Relaxed structures: HfMg on amorphous Al2O3

The learned potential PET-MAD made the oxide and the electrode by melting and quenching. DFT then relaxed the atoms toward forces of 0.1 eV/Å.

A periodic stack of oxide and electrode (Al58Hf27Mg26O87), relaxed in r2SCAN:
198
Lattice="10.5 0 0 0 10.5 0 0 0 27.4764" pbc="T T T"
O 9.388 5.276 0.246
O 1.085 6.294 0.223
Al 1.793 2.56 0.314
O 6.699 6.253 0.391
Al 4.93 0.842 0.533
O 3.458 1.905 0.479
Al 8.518 9.691 0.452
O 9.103 7.882 0.591
O 0.398 3.377 1.093
Al 5.35 5.329 1.076
O 0.952 0.857 1.193
O 2.675 8.867 1.306
O 3.758 5.968 1.389
Al 7.664 7.298 1.409
Al 0.234 5.113 1.516
O 7.074 8.905 1.496
Al 9.475 1.938 1.737
O 8.775 0.221 1.906
O 5.909 0.806 2.031
O 8.055 2.93 2.376
O 6.027 4.574 2.473
O 1.403 5.702 2.766
Al 7.08 10.052 2.803
Al 0.937 0.449 2.883
Al 7.911 4.656 2.991
Al 3.071 6.029 2.998
O 7.618 6.547 3.005
Al 2.411 8.942 2.962
Al 6.641 2.063 3.066
O 9.656 5.01 3.062
O 0.61 9.238 3.332
O 0.052 1.833 3.428
O 2.599 0.172 3.561
O 3.087 7.591 3.863
O 3.616 4.715 4.006
O 7.386 0.782 4.096
O 5.37 2.651 4.124
Al 5.417 4.453 4.18
Al 0.384 5.575 4.228
O 6.329 8.847 4.155
Al 6.9 7.16 4.503
O 7.34 4.27 4.623
O 5.581 6.075 5.008
Al 0.267 8.811 5.041
Al 0.345 2.467 5.071
O 1.069 4.151 5.145
O 0.668 7.07 5.152
Al 2.663 0.308 5.357
Al 2.848 4.383 5.629
O 4.427 0.438 5.687
Al 8.038 0.784 5.738
Al 2.671 7.619 5.674
Al 5.507 9.49 5.664
Al 5.125 2.101 5.797
O 9.223 2.241 5.772
O 1.898 9.238 5.767
O 9.397 9.704 5.751
O 1.577 1.544 5.945
Al 7.933 3.453 6.032
O 7.818 7.215 6.024
O 4.102 3.396 6.311
O 3.13 6.013 6.345
O 4.444 8.191 6.256
O 6.799 2.125 6.404
O 6.987 9.973 6.539
Al 4.877 6.475 6.619
Al 8.261 8.766 6.758
O 8.151 4.551 7.344
Al 7.839 6.311 7.843
O 5.988 6.086 7.922
Mg 1.446 1.82 8.156
O 8.413 8.043 8.329
Mg 9.983 4.367 8.493
Mg 6.511 4.022 8.729
Mg 2.847 8.735 9.308
Mg 10.195 7.396 9.428
Mg 8.586 1.983 9.968
Hf 2.012 5.571 9.963
Mg 5.195 6.34 9.975
Mg 3.751 3.077 10.09
Mg 7.561 8.562 10.143
Mg 5.85 0.846 10.179
Mg 0.075 10.329 10.55
Hf 0.863 2.876 10.895
Hf 8.651 5.219 11.06
Mg 2.891 0.515 11.384
Hf 6.249 3.742 11.671
Mg 5.005 9.02 11.894
Hf 2.076 7.891 11.976
Mg 3.787 5.336 12.333
Hf 7.978 10.467 12.333
Mg 9.507 7.817 12.493
Hf 8.971 2.826 12.694
Hf 0.846 5.201 12.702
Hf 6.607 6.724 12.909
Mg 5.484 1.315 13.21
Mg 0.384 0.1 13.618
Hf 2.82 2.813 13.569
Hf 8.739 5.417 14.311
Mg 3.246 10.08 14.338
Hf 5.687 4.148 14.647
Hf 6.451 9.204 14.648
Hf 1.181 7.59 14.729
Hf 4.091 6.989 14.76
Hf 8.078 1.256 15.024
Hf 0.136 2.846 15.08
Hf 9.082 8.449 15.533
Hf 2.191 4.792 15.781
Hf 5.535 1.598 16.334
Hf 6.707 6.567 16.277
Hf 2.56 2.023 16.66
Hf 1.112 9.904 16.69
Hf 7.675 3.723 16.784
Mg 9.981 5.845 16.939
Mg 4.36 9.261 17.022
Hf 2.308 7.059 17.429
Mg 7.432 9.89 17.483
Hf 4.707 4.238 17.569
Hf 9.929 1.797 17.737
Mg 1.391 4.045 18.658
Mg 9.971 8.507 18.732
Mg 4.367 1.123 19.029
Mg 7.22 2.024 19.062
Mg 1.387 0.588 19.481
Al 6.701 4.913 19.582
O 4.879 4.443 19.725
O 2.014 5.553 19.888
O 5.882 1.243 20.328
O 9.868 7.25 20.295
O 6.98 6.351 20.609
O 7.373 3.496 20.651
Al 3.597 5.188 20.691
Al 9.306 3.334 20.859
Al 0.666 6.197 20.887
O 7.341 8.779 21.061
Al 8.368 7.321 21.217
O 4.251 6.645 21.344
Al 6.554 10.333 21.273
Al 5.69 7.648 21.444
O 10.341 4.753 21.596
Al 6.15 2.515 21.661
O 5.097 9.446 21.838
O 3.071 4.27 22.229
O 7.251 1.103 22.344
O 1.428 6.948 22.308
O 4.623 1.714 22.598
O 9.265 2.916 22.68
O 8.927 7.116 22.926
O 5.998 3.703 23.039
O 6.25 7.055 23.014
Al 2.545 5.742 23.148
Al 4.285 10.271 23.185
Al 3.069 2.504 23.289
Al 0.047 4.087 23.348
Al 8.429 1.643 23.532
Al 5.779 5.382 23.499
O 2.657 0.527 23.557
O 1.341 2.807 23.587
Al 0.077 7.093 23.728
O 3.553 8.699 24.028
O 0.975 5.49 24.106
O 4.097 5.888 24.119
O 0.511 8.862 24.103
Al 5.58 2.023 24.222
Al 7.559 7.401 24.256
O 9.77 0.778 24.366
Al 2.084 9.585 24.409
O 5.405 0.212 24.509
O 7.901 9.164 24.587
O 7.284 2.005 24.809
O 7.009 5.681 24.818
Al 0.409 2.064 24.875
O 4.059 2.779 24.869
Al 4.39 7.439 24.922
Al 9.563 9.546 24.963
O 9.992 3.541 25.198
O 9.595 7.174 25.356
O 5.961 7.96 25.457
Al 6.29 9.688 25.677
O 2.117 9.637 26.209
O 1.242 1.648 26.321
Al 6.724 5.168 26.424
O 3.445 7.219 26.452
Al 7.412 1.909 26.607
Al 4.167 3.102 26.634
O 7.592 3.747 26.7
O 9.927 9.825 26.702
O 7.372 0.054 26.816
Al 9.338 3.711 26.84
O 5.657 2.036 26.933
O 5.074 4.65 26.937
O 2.602 4.057 27.041
Al 10.013 6.807 26.997
Al 0.933 0.08 27.099
O 4.802 9.826 27.11
Al 3.36 8.849 27.226
Al 2.735 5.815 27.323
O 9.065 2.028 27.434

A periodic stack of oxide and electrode (Al58Hf27Mg26O87), relaxed in r2SCAN:
198
Lattice="10.5 0 0 0 10.5 0 0 0 27.3687" pbc="T T T"
O 6.912 2.784 0.104
O 2.097 1.678 0.15
Al 8.081 1.516 0.535
O 6.738 7.771 0.622
Al 2.051 7.88 0.94
O 2.05 9.68 0.929
O 0.114 3.325 1.076
Al 6.749 4.369 1.104
O 3.973 7.989 1.143
Al 0.217 9.801 1.057
O 4.922 3.723 1.171
Al 1.297 4.766 1.32
Al 2.195 0.816 1.653
O 0.197 8.168 1.668
O 2.065 6.417 1.921
O 8.412 0.985 2.117
O 10.253 5.401 2.184
O 0.543 0.584 2.281
O 6.274 5.716 2.286
Al 9.517 3.815 2.354
Al 6.978 7.316 2.392
O 7.764 3.871 2.466
Al 3.914 3.335 2.56
O 2.378 4.123 2.598
O 3.445 1.518 2.797
Al 10.262 6.991 2.896
Al 4.166 8.021 2.905
O 5.878 8.419 3.247
Al 9.655 1.051 3.32
O 8.53 7.368 3.279
Al 2.295 5.671 3.639
O 9.817 2.8 3.77
Al 6.561 4.567 3.822
O 3.363 9.342 3.82
O 4.822 3.862 3.987
O 3.814 6.623 3.968
Al 3.916 0.528 4.214
O 0.936 6.762 4.253
O 5.679 0.424 4.619
O 9.552 0.023 4.67
O 6.571 6.141 4.853
Al 6.089 9.202 4.865
O 7.232 3.252 4.985
O 9.039 5.302 4.976
O 2.249 4.556 5.09
Al 8.261 6.898 5.091
Al 8.985 3.596 5.15
Al 4.927 6.556 5.39
Al 6.363 1.843 5.634
O 7.546 8.682 5.615
Al 3.809 3.837 5.735
Al 3.114 9.022 5.702
O 3.125 0.312 5.81
O 4.79 8.314 5.793
Al 0.706 6.902 6.031
O 9.655 7.751 6.049
Al 9.154 9.507 5.969
O 4.773 2.359 6.174
O 10.036 2.927 6.431
Al 1.137 3.89 6.395
O 4.585 5.248 6.471
O 1.946 8.082 6.577
O 7.45 1.201 6.814
O 2.524 2.951 6.901
O 0.638 5.45 7.066
Al 3.505 1.473 7.235
Al 9.096 1.665 7.522
O 9.595 10.342 7.494
Mg 5.989 5.096 7.885
Mg 7.915 7.796 8.355
Mg 9.901 5.129 8.65
Mg 6.639 0.381 8.661
Mg 1.85 8.339 8.757
Hf 9.587 10.377 9.637
Mg 3.831 0.186 9.737
Mg 2.697 5.286 9.825
Hf 4.936 7.73 9.769
Hf 8.332 2.684 10.16
Mg 5.261 3.345 10.22
Hf 7.434 5.711 10.342
Mg 1.015 2.375 10.362
Hf 7.36 8.727 11.036
Hf 9.929 7.478 11.061
Mg 1.457 10.236 11.705
Hf 9.999 4.615 11.784
Hf 2.411 7.435 11.891
Hf 6.427 0.81 12.022
Mg 3.654 1.899 12.073
Hf 5.087 6.048 12.165
Hf 4.58 9.047 12.498
Hf 9.283 1.634 12.69
Hf 2.406 4.607 12.719
Hf 6.901 3.582 12.806
Hf 7.991 6.645 13.375
Hf 9.371 9.318 13.361
Mg 1.522 1.922 13.891
Hf 0.425 6.552 14.021
Mg 4.353 0.569 14.628
Hf 4.344 3.568 14.637
Hf 3.713 6.714 14.728
Hf 6.616 9.052 14.72
Hf 1.661 9.207 14.735
Hf 9.415 3.794 14.764
Hf 7.201 1.611 14.976
Hf 1.723 4.39 15.632
Hf 6.66 4.733 15.711
Hf 9.968 0.778 15.781
Hf 9.349 8.253 15.968
Mg 2.417 1.543 16.66
Mg 4.133 9.247 16.883
Mg 1.574 7.053 17.022
Mg 9.377 5.514 17.069
Mg 6.555 7.243 17.24
Mg 5.141 2.105 17.402
Mg 4.012 5.12 17.366
Mg 8.33 2.707 17.556
Mg 7.51 10.271 17.7
Mg 0.983 9.949 18.068
Mg 0.684 3.342 18.335
Mg 9.388 7.758 18.862
Mg 6.588 4.4 19.089
O 7.22 0.157 19.748
Al 3.199 0.769 19.7
O 4.775 1.955 19.812
O 1.766 10.205 19.94
O 0.068 3.577 20.292
O 8.144 8.243 20.25
Al 9.04 2.641 20.46
O 5.096 4.527 20.505
Al 5.84 0.768 20.583
O 9.719 0.952 20.73
Al 8.553 9.978 20.738
O 2.506 2.187 20.754
O 4.461 10.131 20.846
Al 4.006 3.209 20.957
Al 0.627 10.463 21.196
Al 1.389 3.419 21.37
Al 7.39 7.294 21.428
O 5.553 7.4 21.366
O 10.145 9.078 21.632
O 2.667 4.589 21.697
O 7.291 5.516 21.694
Al 5.478 5.658 21.733
Al 4.58 8.789 21.963
O 6.21 1.436 22.161
O 8.43 2.888 22.319
O 8.079 10.207 22.452
O 4.249 3.069 22.825
O 1.209 0.317 22.878
Al 8.193 4.554 22.922
O 0.775 3.12 23.024
O 7.996 7.657 23.011
O 3.15 8.704 23.074
Al 7.823 1.317 23.168
Al 9.238 8.971 23.205
Al 3.397 4.556 23.312
O 4.833 5.622 23.392
Al 5.183 1.787 23.54
O 5.536 9.055 23.479
O 9.626 5.24 23.709
Al 1.676 9.357 23.778
Al 0.48 1.594 23.858
Al 0.551 4.394 24.246
Al 6.94 8.347 24.25
O 0.233 8.465 24.213
O 9.36 1.063 24.293
O 4.043 0.768 24.366
O 7.312 4.695 24.486
O 2.173 5.138 24.482
Al 4.098 9.478 24.521
O 6.588 1.378 24.601
O 8.29 9.26 24.875
Al 5.665 5.433 25.039
O 1.435 1.927 25.272
O 2.459 9.768 25.339
O 6.569 7.063 25.42
Al 8.79 4.986 25.541
O 4.877 3.945 25.582
O 10.196 3.892 25.732
Al 8.987 0.113 25.874
Al 2.849 1.007 25.945
Al 0.09 7.949 25.925
Al 5.951 0.43 26.023
O 5.151 9.286 26.012
Al 2.632 5.798 26.146
O 9.302 6.737 26.076
O 4.29 6.474 26.168
O 1.611 7.27 26.613
O 4.575 1.325 26.744
Al 7.712 6.957 26.792
O 10.117 9.445 26.772
O 7.443 0.206 26.882
O 9.618 1.462 26.949
Al 0.564 2.619 26.859
Al 5.171 2.955 26.968
O 1.991 4.535 27.111
O 7.617 5.229 27.113
Al 5.061 7.835 27.097

A periodic stack of oxide and electrode (Al58Hf27Mg26O87), relaxed in r2SCAN:
198
Lattice="10.5 0 0 0 10.5 0 0 0 27.8756" pbc="T T T"
O 8.523 8.454 0.066
O 0.856 0.852 0.25
O 6.276 0.179 0.327
O 8.517 2.01 0.437
O 5.935 7.547 0.473
Al 6.738 6.003 0.636
Al 6.871 9.011 0.69
Al 9.657 7.261 0.755
Al 2.348 1.542 1.243
Al 10.054 1.598 1.153
Al 3.73 6.189 1.191
O 5.244 5.125 1.307
Al 2.195 8.882 1.389
O 0.706 7.8 1.634
Al 7.372 1.048 1.709
O 8.228 6.437 1.666
O 3.38 2.862 1.944
O 3.457 7.789 2.147
O 6.308 2.348 2.186
Al 5.058 3.502 2.198
O 2.52 10.474 2.183
O 0.869 2.24 2.329
O 2.498 5.349 2.257
O 7.268 9.735 2.296
O 9.133 1.023 2.577
Al 1.314 6.539 2.848
O 10.307 5.657 3.096
Al 8.598 6.16 3.343
Al 2.689 3.755 3.354
Al 10.377 1.514 3.697
O 4.464 4.157 3.796
Al 2.565 0.36 3.921
Al 3.857 7.949 3.98
Al 7.255 9.204 3.97
O 8.397 7.716 4.187
O 8.312 4.67 4.309
O 1.866 7.437 4.258
O 5.784 8.258 4.264
O 3.076 1.971 4.395
O 0.866 0.262 4.504
Al 10.241 4.591 4.57
O 3.539 9.6 4.627
O 1.602 4.421 4.669
O 10.128 2.789 4.845
O 7.581 0.036 5.049
O 4.213 6.668 5.136
Al 4.629 5.031 5.311
O 6.059 2.565 5.521
Al 7.27 3.938 5.588
Al 4.289 2.294 5.659
O 10.05 6.057 5.684
Al 1.093 7.096 5.838
O 6.263 5.408 5.883
Al 5.85 7.395 5.88
Al 8.963 7.509 5.883
O 10.423 8.472 6.108
Al 0.621 10.076 6.164
Al 7.16 1.201 6.264
O 3.697 3.881 6.348
Al 3.823 9.754 6.407
Al 1.991 4.484 6.477
Al 9.982 2.47 6.614
O 8.225 2.747 6.588
O 4.386 0.89 6.687
O 7.47 7.911 6.73
O 1.981 6.142 6.948
O 4.878 8.474 6.945
O 2.141 9.617 6.909
O 10.277 0.812 7.041
O 0.68 3.586 7.255
O 6.935 0.327 7.82
Al 7.6 9.12 8.304
Mg 5.112 0.966 8.611
Mg 4.747 7.794 8.778
Mg 2.114 9.41 8.883
Mg 10.134 0.536 9.086
Mg 0.245 3.94 9.216
Mg 4.726 4.487 9.249
Mg 7.288 6.229 9.741
Mg 1.377 6.838 10.028
Hf 2.572 1.599 10.342
Hf 7.808 3.371 10.371
Hf 7.542 0.576 10.491
Hf 9.241 8.436 10.595
Hf 4.076 9.846 11.066
Hf 4.265 6.617 11.329
Mg 2.282 4.292 11.482
Hf 6.54 8.482 11.543
Hf 10.424 2.146 11.643
Hf 1.145 9.761 11.638
Hf 5.087 2.996 11.844
Hf 9.667 5.149 11.847
Hf 6.809 5.603 12.777
Mg 1.641 6.927 12.927
Mg 8.878 10.299 13.142
Hf 7.85 2.899 13.219
Hf 2.868 1.268 13.324
Hf 5.904 0.465 13.354
Mg 9.487 7.592 13.666
Hf 4.117 8.608 13.697
Mg 4.049 5.62 14.194
Hf 1.579 3.977 14.445
Mg 1.495 9.504 14.822
Hf 5.225 2.875 14.907
Hf 6.854 8.499 14.934
Hf 10.174 1.758 14.995
Hf 9.232 4.873 14.971
Hf 7.458 0.908 15.93
Mg 6.386 5.501 15.984
Hf 1.44 6.549 15.97
Hf 4.737 10.457 15.994
Mg 9.62 9.247 16.344
Hf 2.146 1.551 16.381
Mg 4.293 7.518 16.818
Hf 3.383 4.32 16.905
Hf 0.457 3.966 17.132
Mg 8.883 6.568 17.383
Mg 7.939 3.445 17.479
Mg 5.255 2.063 18.022
Mg 6.93 9.169 17.998
Mg 9.996 1.15 18.194
Mg 2.547 9.734 18.429
Mg 2.42 6.169 19.002
Mg 2.174 2.553 19.111
Mg 5.892 5.436 19.11
O 9.725 0.827 20.31
Al 8.518 9.812 20.326
O 2.389 9.632 20.512
Al 8.319 2.13 20.561
O 10.217 8.966 20.584
O 6.742 6.036 20.879
O 3.031 6.593 20.912
O 7.003 3.456 21.019
Al 0.758 10.36 21.026
O 7.368 0.617 21.115
O 1.547 1.965 21.107
O 4.776 1.422 21.206
O 5.171 8.834 21.218
Al 3.362 8.354 21.272
O 9.346 3.368 21.435
O 9.557 6.048 21.377
Al 8.129 4.903 21.502
Al 5.449 3.069 21.641
O 3.709 3.68 21.6
Al 6.501 7.622 21.595
Al 5.798 0.016 21.688
Al 9.639 7.763 21.661
O 8.014 8.512 21.699
Al 3.171 1.945 21.759
Al 0.45 3.11 22.037
Al 2.866 5.216 22.05
O 1.17 4.732 22.401
O 0.89 10.174 22.812
O 3.074 8.168 23.029
Al 10.223 5.742 23.167
O 0.139 7.519 23.153
O 8.296 5.344 23.311
O 6.041 7.337 23.327
O 5.537 0.036 23.437
O 3.082 1.368 23.389
O 5.53 2.941 23.412
O 3.806 5.509 23.57
O 0.443 2.441 23.674
Al 4.323 7.195 23.919
Al 1.458 8.562 23.882
Al 1.476 0.862 24.034
Al 4.671 1.531 24.25
Al 7.174 6.291 24.331
Al 4.858 4.263 24.455
O 0.054 5.191 24.902
Al 5.647 9.607 24.99
O 1.959 9.874 25.03
O 5.947 5.384 25.122
O 3.929 3.01 25.256
Al 0.288 3.308 25.279
O 1.877 7.253 25.302
O 4.473 8.229 25.379
O 8.401 6.889 25.504
O 7.179 9.3 25.608
O 4.87 0.522 25.721
O 1.316 1.647 25.752
O 9.212 3.516 26.106
Al 8.65 8.631 26.13
O 10.134 9.498 26.096
Al 9.128 5.393 26.248
Al 2.69 2.642 26.389
O 1.636 4.063 26.428
Al 1.386 5.864 26.355
Al 3.032 8.02 26.417
Al 1.083 10.327 26.579
O 6.202 2.67 26.911
Al 7.8 3.18 27.178
Al 5.261 1.283 27.256
O 7.735 4.981 27.445
O 10.354 6.194 27.352
O 2.934 6.504 27.474
O 2.318 9.202 27.538
O 3.453 1.656 27.65

A periodic stack of oxide and electrode (Al58Hf27Mg26O87), relaxed in r2SCAN:
198
Lattice="10.5 0 0 0 10.5 0 0 0 27.4446" pbc="T T T"
O 10.273 1.434 0.069
Al 3.947 1.702 0.099
O 7.593 2.791 0.343
O 8.614 5.388 0.292
O 7.935 0.182 0.552
O 4.896 3.076 0.665
Al 7.35 6.68 0.742
O 5.515 6.47 0.814
O 3.251 8.402 0.807
Al 4.64 4.923 0.862
O 2.87 5.065 1.122
Al 5.083 8.23 1.239
Al 1.712 7.431 1.355
O 3.998 0.564 1.469
O 0.329 6.145 1.465
O 6.965 8.389 1.455
Al 6.369 2.894 1.642
Al 2.384 10.073 1.552
Al 0.223 1.94 1.712
O 1.173 3.337 2.027
Al 8.098 0.549 2.241
O 1.11 8.929 2.207
O 1.548 0.931 2.328
O 5.981 4.455 2.403
O 8.036 6.406 2.415
O 6.472 1.331 2.506
Al 1.81 4.927 2.619
O 9.315 1.746 2.775
O 4.873 9.09 2.835
O 8.887 9.598 2.78
Al 9.739 6.037 2.877
O 2.336 6.694 2.933
Al 7.94 8.146 2.973
Al 4.957 0.419 3.052
Al 2.238 2.315 3.33
O 3.012 3.951 3.604
Al 0.02 9.114 3.705
O 0.322 5.029 3.836
Al 6.102 5.455 3.91
O 9.571 7.524 3.883
O 3.735 1.407 3.963
O 4.866 6.711 4.104
Al 3.049 7.101 4.492
Al 5.381 8.559 4.512
Al 9.707 1.66 4.615
O 0.935 2.249 4.561
O 7.118 8.035 4.56
O 5.711 10.431 4.71
O 7.676 5.472 4.91
O 9.982 10.39 4.861
O 7.81 2.276 4.994
O 1.302 8.4 5.041
Al 3.689 4.292 5.207
O 5.5 4.263 5.191
Al 8.541 7.075 5.424
O 3.799 8.505 5.442
O 2.537 5.683 5.53
Al 0.783 5.066 5.561
Al 6.706 0.999 5.724
Al 7.263 3.879 5.717
Al 3.932 1.432 5.756
O 3.071 2.947 6.142
O 10.132 6.233 6.15
O 2.484 0.53 6.329
Al 1.393 2.165 6.317
Al 2.416 9.273 6.282
O 10.008 1.616 6.498
Al 0.332 7.785 6.51
O 9.197 8.44 6.479
O 5.414 1.772 6.643
Al 9.383 10.294 6.633
O 0.62 3.79 6.747
O 7.662 0.079 6.781
O 8.147 3.865 7.202
Al 9.684 3.005 7.623
O 1.46 8.545 7.598
Mg 5.101 2.485 8.638
Mg 7.277 0.009 8.685
Mg 8.013 4.466 9.119
Mg 10.345 9.188 9.127
Mg 6.32 7.298 9.589
Mg 3.571 5.454 9.75
Hf 1.807 0.882 9.978
Hf 0.614 4.064 9.999
Mg 4.629 10.056 9.997
Hf 9.376 1.642 10.226
Hf 2.27 8.052 10.821
Hf 6.154 4.778 11.238
Hf 9.445 6.884 11.174
Hf 6.419 1.783 11.34
Mg 7.657 9.44 11.368
Hf 3.672 2.966 11.558
Hf 0.16 9.701 11.989
Hf 8.965 4.158 12.133
Hf 0.944 2.278 12.313
Mg 5.146 8.289 12.301
Hf 3.021 0.077 12.528
Hf 1.237 5.458 12.542
Mg 4.147 5.687 13.196
Mg 8.624 1.337 13.26
Hf 7.311 6.357 13.427
Hf 6.171 3.473 13.77
Hf 2.039 8.089 13.818
Hf 5.489 0.431 14.233
Hf 7.819 9.065 14.382
Hf 3.288 2.689 14.509
Hf 10.003 6.848 14.821
Mg 0.324 0.109 14.975
Mg 0.227 3.539 14.996
Hf 4.596 8.033 15.242
Hf 2.212 5.733 15.593
Mg 8.215 4.399 15.741
Mg 8.046 1.34 16.041
Hf 3.231 0.162 16.102
Mg 5.153 4.994 16.124
Mg 7.341 6.969 16.571
Mg 5.293 2.166 16.936
Hf 1.752 8.255 16.966
Hf 6.102 9.762 16.99
Mg 9.201 9.051 17.216
Mg 2.288 3.107 17.427
Hf 10.413 5.804 17.642
Mg 9.82 2.868 17.792
Mg 4.317 6.961 18.159
Mg 0.685 0.346 18.482
Mg 7.211 4.535 18.482
Hf 3.885 9.956 18.918
Mg 7.212 0.977 19.213
Mg 6.983 8.345 19.532
O 10.167 6.207 19.606
Al 10.149 7.974 19.928
O 8.028 4.712 20.227
O 0.143 0.506 20.616
O 2.991 0.152 20.742
Al 9.779 4.928 20.794
O 8.599 8.188 20.844
O 7.826 1.737 21.041
O 0.997 8.199 21.196
Al 1.384 9.919 21.152
Al 9.547 1.607 21.424
O 10.317 3.228 21.412
O 4.917 2.338 21.532
O 1.131 5.5 21.631
Al 7.335 5.375 21.673
Al 3.477 1.414 21.861
O 6.429 6.939 21.864
Al 6.596 2.425 22.066
O 2.654 2.944 22.294
Al 1.19 3.913 22.347
O 9.001 5.519 22.332
Al 1.86 6.989 22.262
O 6.298 4.162 22.368
Al 7.773 8.114 22.399
Al 4.368 3.86 22.483
O 3.811 5.508 22.481
O 3.454 8.02 22.641
Al 4.872 6.859 22.806
O 1.583 10.212 22.943
O 7.056 9.545 22.98
O 9.369 0.849 23.145
O 4.001 0.572 23.386
Al 3.155 9.521 23.537
O 6.58 1.65 23.698
Al 9.91 6.079 23.791
Al 7.748 0.312 23.879
O 0.422 4.415 23.855
O 0.905 7.222 23.895
O 8.44 7.355 23.852
Al 0.347 0.427 24.003
O 4.623 3.391 24.265
O 5.615 6.498 24.398
Al 4.959 1.628 24.496
O 0.851 1.879 24.924
Al 0.057 3.474 25.246
Al 5.13 4.91 25.153
Al 7.499 6.585 25.165
O 2.959 8.88 25.177
Al 1.204 8.274 25.388
O 0.435 9.899 25.406
O 9.296 5.722 25.451
O 7.849 0.133 25.644
O 8.956 2.893 25.729
O 6.777 4.928 25.818
O 4.51 0.89 26.047
O 3.968 4.878 26.446
Al 1.19 1.054 26.488
O 0.762 4.465 26.587
O 7.595 7.651 26.598
Al 3.763 9.579 26.617
Al 8.06 4.114 26.655
Al 8.52 1.419 26.835
O 0.935 7.355 26.881
O 2.425 2.43 27.021
Al 7.187 9.378 27.028
Al 2.423 4.197 27.082
Al 10.274 5.928 27.082
O 5.395 9.163 27.113
O 2.274 10.411 27.227
